Relaxed crystal structures

LiMn2(PO4)2 (C2), relaxed in r2SCAN+U:
{"group": "C2", "cell": {"a": 7.12, "b": 6.67, "c": 7.082, "beta": 92.63}, "sites": [["Li", "2a", 0, 0, 0], ["Mn", "2a", 0, 0.5459, 0], ["Mn", "2b", 0, 0.9329, 0.5], ["P", "4c", 0.2327, 0.2382, 0.7547], ["O", "4c", 0.0703, 0.8395, 0.2259], ["O", "4c", 0.068, 0.378, 0.789], ["O", "4c", 0.2107, 0.1363, 0.5646], ["O", "4c", 0.2439, 0.0825, 0.9224]]}

Li5MnO6 (P-3), relaxed in r2SCAN+U:
{"group": "P-3", "cell": {"a": 5.51, "c": 7.963}, "sites": [["Mn", "2d", "1/3", "2/3", 0.2131], ["Li", "2d", "2/3", "1/3", 0.1369], ["Li", "2c", 0, 0, 0.1917], ["Li", "6g", 0.3601, 0.3019, 0.4086], ["O", "6g", 0.3985, 0.426, 0.0674], ["O", "6g", 0.6424, 0.7045, 0.3427]]}

LiMn(O2)(PO4) (P42/m), relaxed in r2SCAN+U:
{"group": "P4_2/m", "cell": {"a": 4.615, "c": 8.81}, "sites": [["Mn", "2c", 0, 0.5, 0], ["P", "2e", 0, 0, 0.25], ["Li", "2f", 0.5, 0.5, 0.25], ["O", "8k", 0.1292, 0.2447, 0.1545], ["O", "4j", 0.4009, 0.6187, 0]]}

Li2Mn(O2)(PO4) (P42/m), relaxed in r2SCAN+U:
{"group": "P4_2/m", "cell": {"a": 4.65, "c": 9.623}, "sites": [["Mn", "2c", 0, 0.5, 0], ["P", "2e", 0, 0, 0.25], ["Li", "4i", 0.5, 0, 0.1417], ["O", "8k", 0.1449, 0.2282, 0.1594], ["O", "4j", 0.4006, 0.6211, 0]]}

LiMn(O2)(PO4) (P42/m), relaxed in HSE06:
{"group": "P4_2/m", "cell": {"a": 4.613, "c": 8.785}, "sites": [["Mn", "2c", 0, 0.5, 0], ["P", "2e", 0, 0, 0.25], ["Li", "2f", 0.5, 0.5, 0.25], ["O", "8k", 0.1243, 0.2458, 0.1539], ["O", "4j", 0.3999, 0.6158, 0]]}

LiMn(O2)(PO4) (C2/m), relaxed in r2SCAN+U:
{"group": "C2/m", "cell": {"a": 8.777, "b": 8.858, "c": 4.931, "beta": 97}, "sites": [["Mn", "4i", 0.2508, 0, 0.1501], ["P", "4g", 0, 0.2515, 0], ["Li", "4f", 0.25, 0.25, 0.5], ["O", "8j", 0.1038, 0.1546, 0.207], ["O", "8j", 0.4024, 0.1547, 0.1741], ["O", "4i", 0.3003, 0, 0.5855], ["O", "4i", 0.1884, 0, 0.7493]]}
